Relaxed crystal structures

YPt2B2C (I4/mmm), relaxed in r2SCAN:
{"group": "I4/mmm", "cell": {"a": 3.776, "c": 10.809}, "sites": [["Y", "2a", 0, 0, 0], ["Pt", "4d", 0, 0.5, 0.25], ["B", "4e", 0, 0, 0.3637], ["C", "2b", 0, 0, 0.5]]}

Na2B3C3 (P-62m), relaxed in r2SCAN:
{"group": "P-62m", "cell": {"a": 4.727, "c": 4.33}, "sites": [["Na", "2c", "1/3", "2/3", 0], ["B", "3g", 0.3303, 0, 0.5], ["C", "3g", 0.665, 0, 0.5]]}

BaB3C3 (P-62m), relaxed in r2SCAN:
{"group": "P-62m", "cell": {"a": 4.688, "c": 5.173}, "sites": [["Ba", "1a", 0, 0, 0], ["B", "3g", 0.3368, 0, 0.5], ["C", "3g", 0.6681, 0, 0.5]]}

KB2C4 (Amm2), relaxed in r2SCAN:
{"group": "Amm2", "cell": {"a": 5.351, "b": 7.884, "c": 4.528}, "sites": [["K", "2a", 0, 0, 0], ["B", "4e", 0.5, 0.1673, 0.7892], ["C", "2b", 0.5, 0, 0.2902], ["C", "2b", 0.5, 0, 0.6127], ["C", "4e", 0.5, 0.1595, 0.133]]}

LuPd2B2C (I4/mmm), relaxed in r2SCAN:
{"group": "I4/mmm", "cell": {"a": 3.706, "c": 10.839}, "sites": [["Lu", "2a", 0, 0, 0], ["Pd", "4d", 0, 0.5, 0.25], ["B", "4e", 0, 0, 0.3648], ["C", "2b", 0, 0, 0.5]]}

CsB2C4 (Amm2), relaxed in r2SCAN:
{"group": "Amm2", "cell": {"a": 6.067, "b": 7.874, "c": 4.538}, "sites": [["Cs", "2a", 0, 0, 0], ["B", "4e", 0.5, 0.167, 0.7281], ["C", "2b", 0.5, 0, 0.2288], ["C", "2b", 0.5, 0, 0.5494], ["C", "4e", 0.5, 0.1595, 0.0703]]}

CsB2C4 (P-6m2), relaxed in r2SCAN:
{"group": "P-6m2", "cell": {"a": 4.941, "c": 6.176}, "sites": [["Cs", "1a", 0, 0, 0], ["C", "1b", 0, 0, 0.5], ["C", "3k", 0.1604, 0.8396, 0.5], ["B", "1d", "1/3", "2/3", 0.5], ["B", "1f", "2/3", "1/3", 0.5]]}

CsB2C4 (P-62m), relaxed in r2SCAN:
{"group": "P-62m", "cell": {"a": 4.539, "c": 6.136}, "sites": [["Cs", "1a", 0, 0, 0], ["C", "1b", 0, 0, 0.5], ["C", "3g", 0.3191, 0, 0.5], ["B", "2d", "1/3", "2/3", 0.5]]}

CsBC5 (Amm2), relaxed in r2SCAN:
{"group": "Amm2", "cell": {"a": 5.976, "b": 7.647, "c": 4.417}, "sites": [["Cs", "2a", 0, 0, 0], ["B", "2b", 0.5, 0, 0.4213], ["C", "2b", 0.5, 0, 0.7667], ["C", "4e", 0.5, 0.1728, 0.2478], ["C", "4e", 0.5, 0.1667, 0.9209]]}

CaPd2B2C (I4/mmm), relaxed in r2SCAN:
{"group": "I4/mmm", "cell": {"a": 3.828, "c": 10.472}, "sites": [["Ca", "2a", 0, 0, 0], ["Pd", "4d", 0, 0.5, 0.25], ["B", "4e", 0, 0, 0.3608], ["C", "2b", 0, 0, 0.5]]}

YRu2B2C (I4/mmm), relaxed in PBE:
{"group": "I4/mmm", "cell": {"a": 3.676, "c": 11.067}, "sites": [["Y", "2a", 0, 0, 0], ["Ru", "4d", 0, 0.5, 0.25], ["B", "4e", 0, 0, 0.365], ["C", "2b", 0, 0, 0.5]]}

YPd2B2C (I4/mmm), relaxed in PBE:
{"group": "I4/mmm", "cell": {"a": 3.775, "c": 10.79}, "sites": [["Y", "2a", 0, 0, 0], ["Pd", "4d", 0, 0.5, 0.25], ["B", "4e", 0, 0, 0.3635], ["C", "2b", 0, 0, 0.5]]}

ThPd2B2C (I4/mmm), relaxed in r2SCAN:
{"group": "I4/mmm", "cell": {"a": 3.841, "c": 10.735}, "sites": [["Th", "2a", 0, 0, 0], ["Pd", "4d", 0, 0.5, 0.25], ["B", "4e", 0, 0, 0.3616], ["C", "2b", 0, 0, 0.5]]}

LaPd2B2C (I4/mmm), relaxed in PBE:
{"group": "I4/mmm", "cell": {"a": 3.97, "c": 10.333}, "sites": [["La", "2a", 0, 0, 0], ["Pd", "4d", 0, 0.5, 0.25], ["B", "4e", 0, 0, 0.3567], ["C", "2b", 0, 0, 0.5]]}
